Relaxed crystal structures

K2CrCl4F2 (C2/m), relaxed in r2SCAN+U:
{"group": "C2/m", "cell": {"a": 8.913, "b": 9.992, "c": 6.366, "beta": 132.86}, "sites": [["K", "4g", 0, 0.211, 0], ["Cr", "2c", 0, 0, 0.5], ["Cl", "4h", 0, 0.2342, 0.5], ["Cl", "4i", 0.2937, 0, 0.9732], ["F", "4i", 0.1425, 0, 0.3926]]}

CrIClF (Fddd), relaxed in r2SCAN+U:
{"group": "Fddd", "origin": 2, "cell": {"a": 13.914, "b": 11.623, "c": 9.946}, "sites": [["Cr", "16c", 0, 0, 0], ["F", "16e", -0.0095, 0.125, 0.125], ["Cl", "16f", 0.125, -0.0875, 0.125], ["I", "16g", 0.125, 0.125, -0.1571]]}

CrTiCl2F4 (C2/c), relaxed in r2SCAN+U:
{"group": "C2/c", "cell": {"a": 9.437, "b": 11.588, "c": 7.418, "beta": 128.47}, "sites": [["Cr", "4a", 0, 0, 0], ["Ti", "4d", 0.25, 0.25, 0.5], ["Cl", "8f", 0.2527, 0.1225, 0.2393], ["F", "4e", 0, -0.0402, 0.25], ["F", "4e", 0, 0.2978, 0.25], ["F", "8f", -0.1646, 0.1248, -0.0852]]}

CrVCl2F4 (C2/c), relaxed in r2SCAN+U:
{"group": "C2/c", "cell": {"a": 9.401, "b": 11.463, "c": 7.391, "beta": 129.09}, "sites": [["Cr", "4a", 0, 0, 0], ["V", "4d", 0.25, 0.25, 0.5], ["Cl", "8f", 0.2573, 0.121, 0.2463], ["F", "4e", 0, -0.0406, 0.25], ["F", "4e", 0, 0.2925, 0.25], ["F", "8f", -0.1627, 0.1278, -0.0829]]}

CrTiCl3F3 (C2/c), relaxed in r2SCAN+U:
{"group": "C2/c", "cell": {"a": 10.119, "b": 11.224, "c": 8.416, "beta": 132.9}, "sites": [["Cr", "4a", 0, 0, 0], ["Ti", "4d", 0.25, 0.25, 0.5], ["Cl", "8f", 0.2554, 0.1165, 0.2757], ["Cl", "4e", 0, -0.0972, 0.25], ["F", "4e", 0, 0.2988, 0.25], ["F", "8f", -0.1642, 0.1207, -0.0618]]}

CrNbCl2F4 (C2/c), relaxed in r2SCAN+U:
{"group": "C2/c", "cell": {"a": 9.802, "b": 12.189, "c": 7.517, "beta": 126.86}, "sites": [["Cr", "4a", 0, 0, 0], ["Nb", "4d", 0.25, 0.25, 0.5], ["Cl", "8f", 0.2589, 0.1329, 0.2482], ["F", "4e", 0, -0.0348, 0.25], ["F", "4e", 0, 0.2845, 0.25], ["F", "8f", -0.1715, 0.128, -0.0832]]}

CsCrICl2 (P42/mcm), relaxed in r2SCAN+U:
{"group": "P4_2/mcm", "cell": {"a": 8.163, "c": 9.772}, "sites": [["Cs", "4e", 0, 0.5, 0.25], ["Cr", "2a", 0, 0, 0], ["Cr", "2c", 0.5, 0.5, 0], ["I", "4i", 0.2347, 0.2347, 0], ["Cl", "4j", 0.2913, 0.2913, 0.5], ["Cl", "2b", 0, 0, 0.25], ["Cl", "2d", 0.5, 0.5, 0.25]]}

RbCrICl2 (P42/mcm), relaxed in r2SCAN+U:
{"group": "P4_2/mcm", "cell": {"a": 8.018, "c": 9.669}, "sites": [["Rb", "4e", 0, 0.5, 0.25], ["Cr", "2a", 0, 0, 0], ["Cr", "2c", 0.5, 0.5, 0], ["I", "4i", 0.2378, 0.2378, 0], ["Cl", "4j", 0.2862, 0.2862, 0.5], ["Cl", "2b", 0, 0, 0.25], ["Cl", "2d", 0.5, 0.5, 0.25]]}

RbCrICl2 (Pc), relaxed in r2SCAN+U:
{"group": "Pc", "cell": {"a": 7.717, "b": 8.414, "c": 9.491, "beta": 89.82}, "sites": [["Rb", "2a", 0.99, 0.5297, 0.25], ["Rb", "2a", 0.4982, 0.9369, 0.2539], ["Cr", "2a", 0.009, 0.9842, 0.9986], ["Cr", "2a", 0.4842, 0.5074, 0.9981], ["I", "2a", 0.2388, 0.2201, 0.0505], ["I", "2a", 0.7441, 0.7762, 0.9528], ["Cl", "2a", 0.2512, 0.7001, 0.9786], ["Cl", "2a", 0.7182, 0.3244, 0.0165], ["Cl", "2a", -0.0094, 0.9279, 0.252], ["Cl", "2a", 0.4683, 0.5525, 0.2494]]}
